Relaxed structures: Pd(001) on W2C(111) (ζ-Fe2N structure)

The metal film is strained to fit the substrate, and the learned potential PET-MAD placed it. DFT then relaxed the substrate's upper half and the film's two nearest planes, with the rest of the film rigid.

The substrate's slab alone (24 C and 48 W atoms), relaxed in r2SCAN+rVV10:
72
Lattice="-3.1639 6.9967 0 -10.8613 -6.9967 0 0 0 27.0603" pbc="T T F"
C -10.298 -2.426 5.5
C -6.449 4.571 5.5
W -10.526 -0.291 5.623
W -3.513 -0.291 5.623
C -11.822 1.266 5.622
C -4.809 1.266 5.622
W -8.219 -2.286 5.773
W -4.371 4.711 5.773
W -12.291 -2.539 6.158
W -5.278 -2.539 6.158
C -6.747 -0.995 6.308
C -8.292 2.38 6.342
C -1.279 2.38 6.342
C -2.898 6.001 6.308
W -10.042 -4.396 6.373
W -6.193 2.601 6.373
W -7.2 -4.628 6.717
W -3.351 2.369 6.717
W -8.231 0.372 6.924
W -1.218 0.372 6.924
W -12.348 0.063 7.44
W -5.336 0.063 7.44
W -10.055 -1.857 7.73
W -3.042 -1.857 7.73
W -7.23 -2.066 8.267
W -3.382 4.931 8.267
W -12.014 -3.974 8.517
W -8.165 3.022 8.517
C -7.083 -4.141 8.732
C -8.666 -0.592 8.719
C -1.654 -0.592 8.719
C -3.234 2.855 8.732
W -9.164 -4.27 8.983
W -5.315 2.727 8.983
W -10.079 0.824 9.302
W -3.067 0.824 9.302
C -10.584 -2.795 9.532
C -12.166 0.703 9.532
C -5.153 0.703 9.532
C -6.735 4.201 9.532
W -11.092 -6.428 9.735
W -7.244 0.569 9.735
W -12.039 -1.366 10.059
W -5.026 -1.366 10.059
W -9.095 -1.7 10.5
W -5.246 5.297 10.5
W -6.893 -3.449 10.734
W -3.044 3.548 10.734
W -11.124 -3.794 11.275
W -7.276 3.202 11.275
W -12.011 1.277 11.576
W -4.998 1.277 11.576
C -10.945 -5.904 11.739
C -7.097 1.093 11.739
W -9.223 0.987 11.976
W -2.211 0.987 11.976
W -6.933 -0.985 12.229
W -3.084 6.012 12.229
W -11.149 -1.236 12.556
W -4.136 -1.236 12.556
C -9.039 -0.969 12.636
C -2.026 -0.969 12.636
C -7.456 -4.593 12.687
C -3.608 2.404 12.687
W -8.89 -3.049 12.847
W -5.041 3.947 12.847
W -5.98 -3.304 13.254
W -2.131 3.693 13.254
C -10.898 -3.098 13.54
C -7.05 3.899 13.54
W -10.783 -5.102 13.556
W -6.934 1.895 13.556

The strained film alone (56 Pd atoms), relaxed in r2SCAN+rVV10:
56
Lattice="-3.1639 6.9967 0 -10.8613 -6.9967 0 0 0 27.0603" pbc="T T F"
Pd -10.228 -4.058 15.521
Pd -6.899 -2.559 15.521
Pd -9.354 -1.559 15.521
Pd -3.569 -1.059 15.521
Pd -11.81 -0.56 15.521
Pd -6.025 -0.06 15.521
Pd -0.24 0.44 15.521
Pd -8.48 0.94 15.521
Pd -2.696 1.44 15.521
Pd -10.936 1.939 15.521
Pd -5.151 2.439 15.521
Pd -7.607 3.439 15.521
Pd -1.822 3.938 15.521
Pd -4.278 4.938 15.521
Pd -9.436 -5.807 17.561
Pd -8.562 -3.308 17.561
Pd -11.018 -2.308 17.561
Pd -5.233 -1.808 17.561
Pd -7.689 -0.809 17.561
Pd -1.904 -0.309 17.561
Pd -10.144 0.191 17.561
Pd -4.36 0.69 17.561
Pd -6.815 1.69 17.561
Pd -1.03 2.19 17.561
Pd -9.271 2.689 17.561
Pd -3.486 3.189 17.561
Pd -5.941 4.189 17.561
Pd -2.612 5.688 17.561
Pd -10.226 -4.056 19.613
Pd -6.897 -2.557 19.613
Pd -9.352 -1.557 19.613
Pd -3.567 -1.058 19.613
Pd -11.808 -0.558 19.613
Pd -6.023 -0.058 19.613
Pd -0.238 0.442 19.613
Pd -8.479 0.941 19.613
Pd -2.694 1.441 19.613
Pd -10.934 1.941 19.613
Pd -5.149 2.441 19.613
Pd -7.605 3.44 19.613
Pd -1.82 3.94 19.613
Pd -4.276 4.94 19.613
Pd -9.435 -5.805 21.559
Pd -8.561 -3.307 21.559
Pd -11.017 -2.307 21.559
Pd -5.232 -1.807 21.559
Pd -7.688 -0.808 21.559
Pd -1.903 -0.308 21.559
Pd -10.143 0.192 21.559
Pd -4.358 0.692 21.559
Pd -6.814 1.691 21.559
Pd -1.029 2.191 21.559
Pd -9.27 2.691 21.559
Pd -3.485 3.19 21.559
Pd -5.94 4.19 21.559
Pd -2.611 5.689 21.559
